Relaxed point defects in Nb14S5 (Pnma)

Each is one defect in a periodic cell, named by the atoms that it adds and removes. Nearby atoms may have rearranged, and its site needn't be the most stable one. Unless it was free, the lattice is the bulk crystal's, which may come from another functional.

One interstitial N atom (NNb112S40), relaxed in PBEsol with the lattice free:
153
Lattice="0 -6.7103 0 -18.4433 0 -0.0132 18.4291 16.7759 -19.6753" pbc="T T T"
Nb 6.592 12.582 -19.319
Nb 6.621 15.937 -19.31
S 1.784 10.905 -19.022
Nb 3.688 12.582 -19.018
S 1.784 14.26 -19.022
Nb 3.686 15.937 -19.019
Nb 9.55 12.582 -18.85
Nb 9.791 15.937 -18.85
Nb 17.551 10.902 -18.754
Nb 17.551 14.263 -18.754
N 11.595 12.582 -18.547
Nb 13.331 9.227 -18.07
S 5.314 10.901 -18.111
S 5.314 14.263 -18.111
Nb 13.526 12.582 -18.003
S 15.255 10.852 -17.929
S 15.255 14.313 -17.929
Nb 0.951 9.227 -17.425
Nb 0.953 12.582 -17.426
Nb 7.911 10.875 -17.279
Nb 7.911 14.29 -17.279
Nb 11.1 10.963 -17.088
Nb 11.1 14.202 -17.088
Nb 3.141 7.551 -16.687
Nb 3.141 10.903 -16.687
Nb -2.144 9.227 -16.386
Nb -2.142 12.582 -16.399
Nb 5.513 9.227 -16.185
S 9.515 9.227 -16.222
Nb 5.521 12.582 -16.19
S 9.44 12.582 -16.178
Nb 13.947 7.556 -15.673
Nb 13.947 10.898 -15.673
Nb 0.182 7.55 -15.204
Nb 0.182 10.904 -15.204
S 6.995 7.551 -14.971
Nb 11.826 9.227 -14.95
S 6.995 10.903 -14.971
Nb 11.818 12.582 -14.927
Nb 2.597 5.872 -14.6
Nb 2.594 9.227 -14.597
S -2.211 7.543 -14.545
S -2.211 10.911 -14.545
Nb 9.404 7.56 -14.349
Nb 9.404 10.894 -14.349
Nb 4.712 7.55 -13.848
Nb 4.712 10.904 -13.848
Nb -3.698 5.872 -13.335
S 0.271 5.872 -13.339
Nb -3.691 9.227 -13.342
S 0.268 9.227 -13.336
Nb 7.041 5.872 -13.119
Nb 7.045 9.227 -13.117
Nb -6.077 7.55 -12.861
Nb -6.077 10.904 -12.861
Nb 1.885 4.194 -12.502
Nb 1.885 7.549 -12.502
Nb -1.277 4.194 -12.244
Nb -1.277 7.549 -12.244
Nb 10.161 5.872 -12.128
Nb 10.166 9.227 -12.128
S 5.949 4.193 -11.593
S 5.949 7.551 -11.593
S -3.893 4.194 -11.413
Nb 4.062 5.872 -11.432
S -3.893 7.55 -11.413
Nb 4.059 9.227 -11.431
Nb 8.292 4.195 -10.809
Nb 8.292 7.549 -10.809
Nb 0.602 2.517 -10.71
Nb 0.603 5.872 -10.711
Nb -5.53 2.517 -10.547
S -7.444 4.195 -10.548
Nb -5.531 5.872 -10.545
S -7.444 7.548 -10.548
Nb -2.566 2.517 -10.245
Nb -2.57 5.872 -10.242
Nb 2.546 4.196 -9.455
Nb 2.546 7.548 -9.455
S 7.433 2.517 -9.172
Nb 5.515 4.195 -9.167
S 7.431 5.872 -9.172
Nb 5.515 7.549 -9.167
Nb -0.625 4.195 -8.985
Nb -0.625 7.549 -8.985
Nb -8.295 2.517 -8.902
Nb -8.293 5.872 -8.895
Nb -4.074 0.839 -8.262
S 3.879 2.517 -8.302
Nb -4.074 4.194 -8.262
S 3.881 5.872 -8.301
S -5.959 2.517 -8.109
S -5.956 5.872 -8.111
Nb -10.166 0.839 -7.599
Nb -10.166 4.194 -7.599
Nb 1.258 2.517 -7.457
Nb 1.255 5.872 -7.457
Nb -1.904 2.517 -7.188
Nb -1.905 5.872 -7.187
Nb 6.067 -0.839 -6.86
Nb 6.072 2.517 -6.864
Nb -7.041 0.836 -6.574
Nb -7.041 4.197 -6.574
S -0.286 0.839 -6.356
Nb 3.682 0.84 -6.379
S -0.286 4.194 -6.356
Nb 3.682 4.194 -6.379
Nb -4.728 -0.839 -5.838
Nb -4.727 2.517 -5.836
Nb -9.395 -0.839 -5.4
Nb -9.387 2.517 -5.401
S 2.212 -0.839 -5.16
S 2.212 2.517 -5.161
Nb -2.611 0.836 -5.088
Nb -2.611 4.197 -5.088
Nb -11.829 -2.517 -4.8
Nb -11.829 0.84 -4.8
S -7.014 -0.839 -4.706
S -7.001 2.517 -4.706
Nb -0.175 -0.839 -4.49
Nb -0.173 2.517 -4.491
Nb -13.948 2.517 -4.052
Nb -13.948 -0.839 -4.045
S -9.51 -2.517 -3.543
Nb -5.548 -2.497 -3.463
S -9.51 0.84 -3.543
Nb -5.548 0.82 -3.463
Nb 2.174 -2.516 -3.296
Nb 2.174 0.839 -3.296
Nb -3.167 -0.839 -2.993
Nb -3.138 2.517 -3.01
Nb -11.138 -4.194 -2.707
Nb -11.131 -0.839 -2.71
Nb -8.011 -4.194 -2.423
Nb -7.972 -0.839 -2.417
Nb -0.944 -2.513 -2.293
Nb -0.944 0.836 -2.293
S -15.176 -4.194 -1.778
S -15.182 -0.839 -1.777
S -5.306 -4.194 -1.616
Nb -13.304 -2.512 -1.64
Nb -13.304 0.835 -1.64
S -5.352 -0.839 -1.496
Nb -17.509 -4.194 -1.001
Nb -17.513 -0.839 -0.993
Nb -9.881 -5.898 -0.924
Nb -9.881 -2.489 -0.924
Nb -3.689 -5.856 -0.669
S -1.764 -4.194 -0.699
Nb -3.689 -2.531 -0.669
S -1.775 -0.839 -0.705
Nb -6.67 -5.795 -0.36
Nb -6.67 -2.592 -0.36
